Relaxed structures from a DFT study of an O vacancy holding one H in amorphous Ga-Zn oxide (Ga:Zn = 1:1)

They can include metastable forms and reference structures, such as a clean host or a free molecule. Learned potentials proposed many of the starting structures, and made any amorphous part.

A periodic cell (Ga36HO89Zn36, charge -1), relaxed in HSE06:
162
Lattice="12.6413 0 0 0 12.6413 0 0 0 12.6413" pbc="T T T"
O 6.399 1.762 0.006
O 11.301 1.456 0.154
O 7.966 11.975 0.169
O 5.577 9.775 0.343
O 3.865 2.563 0.384
Ga 10.368 2.956 0.411
Zn 8.821 7.914 0.445
O 1.429 4.967 0.487
O 11.37 4.511 0.777
Ga 4.136 10.867 0.876
O 8.799 5.547 1.007
O 6.263 4.38 1.057
Ga 11.53 9.338 1.067
O 2.594 7.619 1.185
Zn 7.687 0.94 1.302
Zn 2.555 1.164 1.296
O 11.043 11.188 1.38
Zn 12.183 0.394 1.452
O 10.77 7.63 1.457
O 1.251 12.305 1.544
Ga 5.29 2.883 1.551
Zn 6.234 8.212 1.604
Zn 7.2 10.817 1.573
O 9.052 2.749 1.711
Ga 10.583 5.878 1.847
O 8.013 9.029 1.848
Ga 7.856 4.266 2.011
O 5.459 11.664 2.064
Ga 1.121 4.418 2.25
O 1.482 2.603 2.251
O 0.332 9.332 2.316
O 3.208 10.348 2.497
O 6.632 2.01 2.575
Ga 1.423 10.827 2.571
Zn 3.445 8.348 2.754
O 8.397 12.113 2.768
O 12.538 5.768 2.897
Ga 10.192 11.765 2.971
O 3.514 0.921 3.068
O 11.216 0.649 3.215
O 4.441 3.449 3.217
O 5.282 7.853 3.16
O 9.954 4.984 3.333
Zn 0.606 7.626 3.284
Zn 10.123 2.414 3.361
O 7.182 4.795 3.628
Zn 8.949 8.949 3.572
Ga 4.633 12.234 3.562
Ga 2.757 2.583 3.673
O 2.107 4.463 3.885
O 10.399 10.254 3.924
O 11.784 3.132 4.086
O 2.375 7.515 4.199
Ga 7 1.743 4.313
Ga 11.549 4.882 4.273
O 0.919 11.305 4.349
Ga 5.591 4.278 4.426
O 9.633 7.447 4.503
O 7.288 9.622 4.476
Zn 7.631 11.45 4.458
O 8.809 1.754 4.631
Zn 12.509 1.468 4.651
Zn 8.549 5.751 4.686
Ga 6.132 8.262 4.745
O 6.143 0.112 4.751
Ga 2.887 5.852 4.787
Zn 12.052 10.144 4.827
O 1.846 1.572 5.098
O 12.545 8.284 5.128
O 3.826 11.646 5.212
Ga 2.079 12.331 5.334
O 4.605 5.506 5.37
O 6.252 2.899 5.513
O 7.144 6.943 5.644
O 11.617 5.79 5.827
Ga 10.905 7.634 5.76
O 8.965 11.784 5.815
Ga 9.624 0.847 6.012
O 11.44 0.926 6.226
O 8.967 4.527 6.189
O 4.979 8.393 6.159
Zn 1.532 8.056 6.287
O 2.02 6.031 6.444
Zn 5.231 12.585 6.439
Zn 4.071 9.966 6.527
O 10.847 9.556 6.746
Zn 7.745 3.175 6.824
Zn 5.403 6.616 6.951
Ga 8.118 7.489 7.138
O 2.276 9.665 7.063
Ga 9.248 10.518 7.082
O 1.688 12.479 7.12
Zn 0.211 5.654 7.336
O 9.9 7.04 7.296
O 8.756 1.582 7.43
Zn 2.48 1.738 7.388
Ga 10.138 5.166 7.398
O 3.485 3.431 7.487
O 7.948 9.272 7.525
Ga 2.911 5.091 7.809
O 5.292 10.995 7.825
O 4.424 0.924 7.867
Zn 12.129 1.425 7.895
H 11.551 4.458 7.913
O 0.228 7.575 8.028
Ga 1.699 10.987 8.206
O 7.017 6.577 8.302
Ga 11.774 9.034 8.288
O 6.722 3.563 8.43
Zn 4.99 2.77 8.521
O 4.146 6.254 8.46
O 1.019 2.234 8.559
O 9.254 11.546 8.596
Zn 6.436 9.626 8.721
O 1.375 5.11 8.882
O 0.155 10.418 8.948
Ga 9.171 0.718 9.002
O 9.36 4.736 9.052
Ga 7.52 5.035 9.113
Ga 4.523 12.151 9.082
O 10.841 1.542 9.39
O 2.858 11.533 9.578
O 10.665 8.847 9.706
Zn 0.939 6.884 9.76
Ga 1.396 3.428 9.924
Zn 10.594 3.458 9.899
O 5.264 8.463 10.014
Ga 4.08 7.052 10.108
Zn 9.381 10.267 10.131
O 7.966 1.076 10.276
O 4.95 2.568 10.487
O 7.389 10.093 10.483
O 5.349 12.407 10.652
O 12.362 3.689 10.772
O 2.423 7.485 10.808
Zn 12.269 10.695 10.85
Zn 7.027 2.666 10.914
O 10.583 11.692 10.935
Zn 11.651 0.736 11.025
O 7.248 4.782 10.954
Zn 7.211 12.098 11.042
O 12.26 6.557 11.166
O 0.667 12.342 11.204
Zn 3.449 3.627 11.27
Ga 10.988 7.944 11.299
O 4.27 5.648 11.434
O 9.457 6.887 11.432
Ga 2.348 11.772 11.404
Ga 6.252 8.961 11.478
O 9.509 3.528 11.557
Ga 4.835 1.218 11.821
Ga 8.881 5.241 11.772
Ga 12.553 4.982 12.059
O 12.538 9.142 12.069
Zn 6.009 5.635 12.273
O 10.004 9.325 12.317
O 2.822 10.261 12.291
Zn 1.783 8.674 12.411
O 6.745 7.452 12.48
O 3.572 0.004 12.568
Zn 2.832 6.22 12.618
Zn 9.73 11.329 12.598

A periodic cell (Ga36O90Zn36), relaxed in r2SCAN:
162
Lattice="12.6413 0 0 0 12.6413 0 0 0 12.6413" pbc="T T T"
Zn 2.711 6.36 0.036
O 11.304 1.448 0.133
O 7.946 12.011 0.166
Ga 10.368 2.937 0.418
O 1.499 4.863 0.397
Zn 8.827 7.948 0.416
O 5.592 9.795 0.363
O 3.919 2.636 0.512
O 11.34 4.522 0.706
Ga 4.174 10.915 0.891
O 8.796 5.569 0.995
O 6.266 4.41 1.139
Ga 11.493 9.385 1.078
Zn 7.636 0.966 1.263
Zn 2.587 1.175 1.312
Zn 12.194 0.376 1.42
O 2.321 7.626 1.381
O 10.78 7.65 1.414
O 11.02 11.222 1.356
O 1.281 12.32 1.497
Zn 6.259 8.26 1.639
Zn 7.222 10.848 1.591
O 9.031 2.742 1.706
Ga 5.26 2.968 1.73
Ga 10.597 5.896 1.821
O 8.036 9.061 1.836
Ga 7.901 4.302 2.057
O 5.476 11.71 2.072
Ga 1.145 4.397 2.227
O 1.513 2.595 2.264
O 0.284 9.405 2.376
O 3.238 10.341 2.504
O 6.594 1.966 2.568
Ga 1.464 10.865 2.551
O 12.553 5.753 2.814
Zn 3.469 8.371 2.822
O 8.376 12.13 2.776
Ga 10.17 11.777 2.966
O 3.532 0.955 3.078
Zn 0.741 7.588 3.116
O 11.226 0.648 3.174
O 5.284 7.805 3.158
Zn 10.14 2.4 3.34
O 9.955 4.974 3.295
O 4.445 3.484 3.368
Zn 8.933 8.932 3.566
Ga 4.648 12.266 3.586
Ga 2.749 2.59 3.736
O 7.218 4.738 3.7
O 2.082 4.481 3.913
O 10.379 10.239 3.891
O 11.817 3.12 4.027
Ga 11.567 4.87 4.23
Ga 7.029 1.747 4.317
O 2.41 7.511 4.277
O 0.946 11.33 4.316
Zn 7.607 11.418 4.449
O 9.603 7.431 4.495
O 7.259 9.592 4.455
Zn 12.51 1.437 4.609
O 8.836 1.736 4.61
Ga 5.637 4.283 4.566
Zn 12.128 10.038 4.553
Zn 8.586 5.714 4.742
O 6.161 0.116 4.756
Ga 6.134 8.214 4.767
Ga 2.91 5.823 4.854
O 1.846 1.578 5.137
O 12.566 8.227 5.064
O 3.828 11.674 5.236
Ga 2.066 12.322 5.37
O 4.63 5.523 5.458
O 6.288 2.854 5.584
O 7.142 6.898 5.675
Ga 10.89 7.651 5.741
O 11.554 5.789 5.771
O 8.93 11.737 5.807
Ga 9.625 0.794 5.987
O 11.448 0.793 6.136
O 8.967 4.465 6.237
Zn 1.591 8.14 6.167
O 4.957 8.38 6.163
Zn 5.271 12.631 6.442
O 2.076 6.011 6.542
Zn 4.121 10.002 6.517
O 10.84 9.457 6.729
Zn 7.758 3.112 6.926
Zn 5.407 6.646 7.015
O 2.309 9.703 7.031
Ga 9.26 10.444 7.041
O 1.596 12.492 7.148
Zn 0.25 5.812 7.156
Ga 8.138 7.432 7.172
O 9.919 6.986 7.319
O 8.797 1.518 7.441
Zn 2.525 1.764 7.357
Ga 10.166 5.11 7.438
O 3.52 3.447 7.452
O 7.94 9.223 7.514
O 4.396 0.927 7.847
Zn 12.247 1.155 7.78
O 5.33 11.013 7.816
Ga 2.979 5.082 7.917
O 11.82 4.429 8.042
O 0.324 7.597 8.048
Ga 1.705 10.976 8.213
O 7.008 6.545 8.337
Ga 11.794 9.014 8.274
O 1.022 2.146 8.506
Zn 4.931 2.745 8.617
O 6.696 3.446 8.559
O 4.207 6.263 8.563
O 9.342 11.443 8.571
Zn 6.465 9.645 8.712
O 0.15 10.423 8.941
Ga 9.294 0.6 8.974
O 9.299 4.68 9.071
Ga 7.457 4.989 9.146
Ga 4.521 12.154 9.065
Ga 0.488 3.709 9.19
O 10.945 1.485 9.316
O 1.689 5.096 9.266
O 2.878 11.499 9.586
O 10.71 8.818 9.713
Zn 10.445 3.328 9.838
Zn 0.996 6.94 9.773
O 5.275 8.515 10.036
Ga 4.086 7.125 10.17
Zn 9.42 10.227 10.159
O 8.136 1.011 10.28
O 4.239 2.503 10.448
O 7.414 10.119 10.474
O 5.402 12.505 10.587
O 12.256 3.604 10.799
Zn 12.271 10.709 10.835
O 2.442 7.549 10.918
O 10.602 11.729 10.91
Zn 11.716 0.768 10.998
O 7.229 4.798 11.007
Zn 7.233 12.106 11.013
Zn 7.52 2.641 11.088
O 12.327 6.555 11.176
O 0.686 12.337 11.21
Ga 11.034 7.941 11.315
O 9.499 6.886 11.419
Ga 2.376 11.801 11.412
Ga 6.283 9.009 11.489
O 9.406 3.458 11.568
Zn 3.823 3.888 11.64
O 4.277 5.759 11.611
Ga 4.832 1.286 11.75
Ga 8.899 5.257 11.76
Ga 12.572 4.948 12.016
O 12.525 9.171 12.093
O 9.982 9.363 12.276
O 2.846 10.29 12.328
Zn 6.093 5.703 12.386
O 6.442 1.833 12.481
O 6.792 7.503 12.496
Zn 1.741 8.766 12.5
O 3.612 0.056 12.561
Zn 9.721 11.399 12.561

A periodic cell (Ga36HO89Zn36, charge +1), relaxed in r2SCAN:
162
Lattice="12.6413 0 0 0 12.6413 0 0 0 12.6413" pbc="T T T"
Zn 9.712 11.268 0.011
O 11.321 1.393 0.132
O 7.973 12.011 0.216
Ga 10.44 2.923 0.41
O 5.625 9.753 0.447
Zn 8.889 7.795 0.538
O 3.902 2.614 0.557
O 11.476 4.444 0.652
Ga 4.219 10.917 0.914
O 8.932 5.58 1.043
Ga 11.549 9.262 1.102
O 6.376 4.422 1.214
Zn 12.233 0.205 1.296
Zn 7.611 0.93 1.312
O 2.383 7.58 1.277
Zn 2.621 1.177 1.358
O 11.067 11.095 1.412
O 10.822 7.583 1.542
Zn 7.226 10.809 1.6
O 1.346 12.293 1.585
O 9.085 2.735 1.696
Ga 5.314 2.977 1.692
Zn 6.306 8.166 1.677
Ga 10.871 5.8 1.931
O 8.049 9.038 1.868
Ga 8.03 4.353 2.132
O 5.524 11.713 2.124
O 1.533 2.572 2.386
O 0.364 9.32 2.45
O 3.312 10.276 2.515
O 6.631 1.981 2.612
Ga 1.553 10.814 2.592
O 0.031 5.715 2.655
Zn 0.953 7.404 2.743
Zn 3.562 8.312 2.705
O 8.471 12.048 2.842
Ga 0.624 4.029 2.959
Ga 10.253 11.607 3.043
O 3.628 0.978 3.088
Zn 10.162 2.037 3.139
O 11.329 0.49 3.155
O 5.327 7.719 3.195
O 9.931 4.979 3.337
O 4.436 3.546 3.354
Zn 8.885 8.952 3.575
Ga 4.707 12.292 3.634
Ga 2.831 2.535 3.788
O 7.264 4.764 3.766
O 11.824 3.073 3.89
O 10.457 10.095 4.011
O 2.463 7.417 4.14
Ga 7.111 1.777 4.335
O 1.952 4.254 4.36
Zn 12.316 9.763 4.413
O 1.034 11.195 4.377
Zn 7.569 11.391 4.459
Zn 12.55 1.29 4.574
O 8.926 1.785 4.606
Ga 5.657 4.276 4.555
O 9.45 7.463 4.597
O 7.202 9.565 4.561
O 6.214 0.172 4.8
Ga 10.813 4.34 4.813
Ga 2.937 5.731 4.836
Zn 8.463 5.835 4.808
Ga 6.061 8.189 4.829
O 1.857 1.463 5.139
O 12.348 8.033 5.261
O 3.89 11.759 5.301
O 4.671 5.543 5.415
H 0.433 4.611 5.454
Ga 2.068 12.214 5.505
O 6.39 2.897 5.598
O 12.27 5.111 5.706
Ga 10.61 8.005 5.837
O 8.856 11.74 5.848
O 7.038 6.907 5.856
Ga 9.615 0.767 5.989
Zn 2.659 8.242 6.015
O 11.419 0.775 6.071
O 9.494 4.408 6.122
O 4.711 8.405 6.108
Zn 5.275 0.274 6.451
O 2.249 6.294 6.505
Zn 0.353 6.737 6.566
Zn 4.354 10.229 6.642
O 10.666 9.563 6.9
Zn 7.812 3.144 7.001
O 2.453 9.892 6.997
Zn 5.377 6.548 7.08
Zn 2.313 2.015 7.174
Ga 9.07 10.505 7.151
O 1.465 12.554 7.243
O 9.9 6.896 7.269
O 8.774 1.528 7.428
O 3.438 3.57 7.412
Ga 8.106 7.413 7.353
O 7.837 9.202 7.61
Ga 10.414 5.091 7.726
O 4.302 1.027 7.849
Zn 12.236 1.065 7.762
O 0.631 2.635 7.876
Ga 2.818 5.172 7.93
O 5.455 11.151 7.929
O 0.184 7.694 8.184
Ga 1.722 11.017 8.274
O 6.523 3.575 8.396
Ga 11.759 9.138 8.361
O 6.977 6.551 8.491
O 4.147 6.272 8.569
Zn 4.773 2.848 8.658
Ga 12.578 4.115 8.692
O 9.12 11.468 8.684
O 9.136 4.438 8.933
Zn 6.44 9.71 8.886
Ga 9.2 0.62 8.991
O 0.15 10.516 9.008
O 1.397 5.193 9.06
Ga 4.522 12.296 9.095
Ga 7.354 4.945 9.23
O 10.921 1.346 9.282
O 2.903 11.567 9.623
Zn 0.936 6.964 9.792
O 10.645 8.862 9.762
Zn 10.293 3.158 9.877
O 5.296 8.521 10.108
Ga 4.117 7.104 10.207
Zn 9.371 10.236 10.24
O 8.123 1.09 10.346
O 4.144 2.566 10.489
O 12.093 3.646 10.479
O 5.419 0.007 10.606
O 7.404 10.137 10.616
O 2.437 7.583 10.844
Zn 12.294 10.684 10.939
Zn 11.677 0.7 10.983
O 10.597 11.651 11.006
O 7.226 4.717 11.071
Zn 7.21 12.151 11.079
O 12.284 6.556 11.217
Zn 7.513 2.651 11.275
O 9.433 6.838 11.332
Ga 10.975 7.885 11.301
O 0.688 12.334 11.328
Ga 2.402 11.812 11.456
O 9.399 3.44 11.619
Zn 3.249 3.789 11.616
O 4.296 5.763 11.563
Ga 6.315 8.938 11.58
Ga 4.779 1.383 11.799
Ga 12.594 4.828 11.798
Ga 8.886 5.238 11.838
O 12.572 9.146 12.133
O 1.699 4.655 12.287
O 2.897 10.293 12.344
Zn 6.002 5.62 12.406
Zn 1.817 8.749 12.364
O 10.007 9.241 12.374
O 3.642 0.047 12.601
O 6.394 1.848 12.605
Zn 2.648 6.277 12.58
O 6.824 7.421 12.561

A periodic cell (Ga36HO89Zn36, charge +1), relaxed in HSE06:
162
Lattice="12.6413 0 0 0 12.6413 0 0 0 12.6413" pbc="T T T"
Zn 9.72 11.295 0.018
O 11.34 1.425 0.144
O 7.971 12.018 0.229
Ga 10.429 2.937 0.399
O 5.62 9.749 0.45
Zn 8.898 7.813 0.525
O 3.92 2.599 0.592
O 11.457 4.463 0.614
Ga 4.212 10.904 0.917
O 8.925 5.59 1.035
Ga 11.555 9.283 1.089
O 6.376 4.431 1.227
Zn 12.219 0.227 1.331
Zn 7.598 0.944 1.3
O 2.388 7.579 1.254
Zn 2.629 1.148 1.379
O 11.062 11.105 1.421
O 10.848 7.588 1.484
Zn 7.228 10.815 1.613
O 1.329 12.288 1.595
O 9.091 2.753 1.698
Ga 5.321 2.992 1.712
Zn 6.326 8.178 1.678
Ga 10.889 5.814 1.893
O 8.063 9.041 1.868
Ga 8.038 4.367 2.124
O 5.509 11.691 2.138
O 1.569 2.585 2.369
O 0.357 9.32 2.446
O 3.293 10.26 2.495
O 6.622 1.971 2.619
O 0.05 5.709 2.62
Ga 1.546 10.808 2.594
Zn 0.971 7.402 2.705
Zn 3.568 8.305 2.689
Ga 0.655 4.032 2.921
O 8.465 12.037 2.853
Ga 10.245 11.619 3.049
O 3.626 0.972 3.112
O 11.304 0.508 3.167
Zn 10.154 2.08 3.171
O 5.333 7.717 3.184
O 9.983 5.007 3.302
O 4.459 3.536 3.377
Zn 8.884 8.961 3.59
Ga 4.722 12.301 3.643
Ga 2.841 2.539 3.782
O 7.296 4.729 3.777
O 11.857 3.091 3.852
O 10.455 10.113 4.014
O 2.469 7.415 4.122
Ga 7.107 1.779 4.339
O 1.98 4.269 4.328
Zn 12.307 9.751 4.409
O 1.043 11.182 4.378
O 7.183 9.576 4.539
Zn 7.58 11.399 4.483
Zn 12.528 1.317 4.591
O 8.911 1.76 4.615
Ga 5.681 4.282 4.561
O 9.444 7.473 4.611
O 6.211 0.177 4.812
Ga 10.932 4.43 4.76
Ga 2.957 5.743 4.821
Zn 8.51 5.799 4.828
Ga 6.069 8.185 4.813
O 1.851 1.469 5.128
O 12.331 8.033 5.284
O 3.889 11.754 5.297
H 0.569 4.651 5.376
O 4.681 5.535 5.41
Ga 2.07 12.218 5.489
O 6.377 2.885 5.616
O 12.398 5.095 5.691
O 7.041 6.908 5.833
Ga 10.599 7.999 5.857
O 8.855 11.738 5.88
Ga 9.602 0.769 6.003
O 9.622 4.499 6.03
Zn 2.67 8.248 5.997
O 11.401 0.793 6.083
O 4.719 8.405 6.092
Zn 5.256 0.226 6.464
O 2.279 6.309 6.489
Zn 0.371 6.738 6.573
Zn 4.35 10.217 6.651
O 10.657 9.559 6.909
O 2.459 9.885 7.004
Zn 2.274 2.033 7.142
Zn 5.362 6.566 7.064
Zn 7.549 2.888 7.193
Ga 9.068 10.492 7.168
O 1.475 12.551 7.223
O 9.881 6.912 7.293
Ga 8.089 7.408 7.332
O 3.411 3.571 7.423
O 8.762 1.473 7.469
O 7.824 9.194 7.607
Ga 10.383 5.082 7.681
Zn 12.223 1.069 7.773
O 4.313 1.016 7.863
O 0.614 2.634 7.883
Ga 2.813 5.187 7.917
O 5.445 11.146 7.937
O 0.194 7.712 8.177
Ga 1.726 11.023 8.262
O 6.962 6.511 8.446
Ga 11.764 9.145 8.355
O 6.435 3.508 8.59
O 4.14 6.273 8.566
Zn 4.649 2.825 8.735
Ga 12.561 4.132 8.659
O 9.126 11.433 8.708
O 9.086 4.381 8.85
Zn 6.447 9.712 8.899
Ga 9.23 0.57 9.038
O 1.378 5.209 9.019
O 0.15 10.531 8.983
Ga 4.518 12.293 9.107
Ga 7.344 4.939 9.231
O 10.921 1.344 9.297
O 2.901 11.563 9.618
Zn 0.94 6.971 9.78
O 10.681 8.873 9.776
Zn 10.281 3.173 9.852
O 5.305 8.502 10.112
Ga 4.123 7.092 10.206
O 8.118 1.077 10.342
Zn 9.376 10.208 10.274
O 12.076 3.68 10.449
O 4.033 2.502 10.54
O 5.407 0.001 10.62
O 7.396 10.134 10.629
O 2.447 7.576 10.838
Zn 12.28 10.698 10.913
Zn 11.699 0.715 11.005
O 10.587 11.678 11.007
O 7.245 4.747 11.072
Zn 7.2 12.152 11.093
Zn 7.506 2.658 11.241
O 12.306 6.575 11.22
O 9.463 6.836 11.33
Ga 10.994 7.892 11.31
O 0.7 12.332 11.308
Ga 2.407 11.811 11.45
O 9.395 3.45 11.604
O 4.301 5.757 11.561
Ga 6.306 8.938 11.586
Zn 3.208 3.749 11.684
Ga 4.771 1.368 11.824
Ga 12.584 4.839 11.775
Ga 8.894 5.249 11.842
O 12.573 9.168 12.127
O 1.674 4.66 12.304
Zn 1.819 8.755 12.349
O 2.904 10.294 12.329
Zn 6.008 5.626 12.405
O 10.006 9.263 12.356
Zn 2.647 6.277 12.549
O 3.639 0.034 12.615
O 6.396 1.861 12.584
O 6.83 7.428 12.558

A periodic cell (Ga36HO89Zn36, charge +1), relaxed in r2SCAN:
162
Lattice="12.6413 0 0 0 12.6413 0 0 0 12.6413" pbc="T T T"
Zn 2.496 6.208 0.021
O 11.28 1.446 0.067
O 8.017 11.893 0.176
Ga 10.36 2.992 0.251
O 3.98 2.661 0.532
O 5.718 9.582 0.469
O 11.512 4.44 0.578
Ga 4.28 10.784 0.929
O 8.953 5.82 1.074
Ga 11.771 9.207 1.124
Zn 12.22 0.191 1.189
Zn 7.68 0.868 1.246
O 6.523 4.406 1.151
Zn 9.243 7.787 1.224
Zn 2.635 1.178 1.316
O 2.379 7.572 1.258
O 11.051 10.997 1.341
O 9.113 2.755 1.639
Ga 5.44 2.949 1.623
Zn 6.402 8.003 1.627
Zn 7.237 10.752 1.592
O 1.328 12.304 1.577
O 11.153 7.54 1.817
Ga 11.109 5.702 1.93
O 8.048 9.006 2.046
Ga 8.193 4.418 2.137
O 5.533 11.649 2.069
O 1.591 2.589 2.407
O 6.68 1.904 2.543
O 3.324 10.264 2.548
O 0.413 9.386 2.552
Ga 1.57 10.861 2.64
Zn 3.509 8.229 2.671
O 0.14 5.621 2.818
O 8.447 12.036 2.775
Ga 10.239 11.628 2.924
O 11.32 0.514 3.018
O 3.652 0.917 3.04
Zn 10.221 2.118 3.086
O 5.329 7.712 3.135
Ga 0.701 3.951 3.211
O 9.982 4.834 3.154
Zn 0.682 7.486 3.221
O 4.532 3.522 3.288
Ga 4.702 12.213 3.594
Ga 2.957 2.499 3.717
O 7.285 4.804 3.706
Zn 8.843 9.059 3.847
O 10.417 10.217 4.03
O 11.867 3.066 4.073
O 2.496 7.346 4.166
Ga 7.161 1.754 4.267
O 9.502 7.391 4.447
O 0.998 11.338 4.399
Zn 7.579 11.428 4.426
Zn 12.551 1.118 4.484
O 8.976 1.728 4.525
O 2.098 4.124 4.515
Ga 5.716 4.25 4.525
Zn 12.232 9.953 4.579
O 6.202 0.167 4.721
O 7.125 9.622 4.661
Ga 10.766 4.403 4.768
Zn 8.387 5.872 4.842
Ga 6.016 8.187 4.779
Ga 3 5.681 4.883
O 1.871 1.441 5.092
O 12.495 8.095 5.097
O 3.912 11.743 5.298
O 4.743 5.515 5.411
O 6.436 2.853 5.538
Ga 2.116 12.226 5.57
Ga 10.758 7.646 5.717
O 11.569 5.711 5.773
O 7.049 6.982 5.82
Ga 9.655 0.769 5.948
O 8.8 11.782 5.852
O 11.452 0.594 5.996
O 9.32 4.367 5.969
Zn 2.651 8.236 5.989
O 4.689 8.372 6.08
Zn 5.33 0.341 6.379
O 2.283 6.269 6.527
Zn 0.428 6.665 6.479
Zn 4.381 10.212 6.625
Zn 1.988 2.576 6.684
O 10.736 9.443 6.733
Zn 7.827 3.207 7.018
O 2.473 9.865 6.976
Zn 5.329 6.566 7.073
Ga 9.201 10.492 7.05
O 9.794 6.939 7.249
Ga 8.059 7.501 7.345
O 1.417 12.444 7.261
O 8.914 1.625 7.396
O 3.36 3.61 7.413
Ga 10.315 5.129 7.468
Zn 12.425 0.88 7.625
O 0.39 2.704 7.685
O 7.933 9.286 7.671
O 4.521 0.969 7.874
Ga 2.769 5.195 8.02
O 5.459 11.022 7.968
O 0.137 7.616 8.102
O 6.358 3.697 8.226
Ga 11.726 9.067 8.272
Ga 1.741 10.933 8.293
Ga 12.387 4.193 8.543
O 6.853 6.699 8.457
O 9.394 11.549 8.544
Zn 4.712 2.788 8.594
O 8.902 4.505 8.644
O 4.114 6.271 8.616
Ga 9.254 0.697 8.932
Zn 6.435 9.635 8.9
O 1.268 5.16 9.042
O 0.158 10.395 8.981
Ga 7.167 5.033 9.13
Ga 4.581 12.228 9.086
O 11.146 1.163 9.264
H 11.274 2.114 9.458
O 2.924 11.542 9.61
O 10.619 8.833 9.716
Zn 0.889 6.99 9.754
Zn 9.364 10.272 10.027
Zn 10.083 4.59 10.162
Ga 4.061 7.136 10.236
O 5.308 8.488 10.17
O 8.215 1.077 10.331
O 11.825 3.735 10.354
O 4.161 2.542 10.454
O 7.477 10.073 10.6
O 5.455 12.578 10.622
O 9.508 6.395 10.82
O 2.376 7.632 10.775
Zn 12.335 10.545 10.894
O 6.989 4.777 10.961
O 10.592 11.458 11.039
Zn 11.613 0.489 11.085
Zn 7.259 12.152 11.064
Zn 7.582 2.692 11.244
O 12.244 6.563 11.199
Ga 10.778 7.71 11.168
O 0.689 12.228 11.327
Ga 2.435 11.8 11.444
Zn 3.256 3.754 11.573
O 4.139 5.771 11.586
Ga 6.433 8.834 11.572
O 9.186 3.724 11.698
Ga 12.577 4.801 11.697
Ga 4.808 1.365 11.756
Ga 8.327 5.67 11.978
O 1.662 4.588 12.167
O 0.07 9.186 12.188
O 3.036 10.283 12.301
Zn 5.75 5.467 12.431
Zn 1.925 8.745 12.374
O 6.452 1.81 12.541
O 6.938 7.214 12.455
O 10.048 8.87 12.459
O 3.603 0.118 12.551
Zn 9.66 10.92 12.612
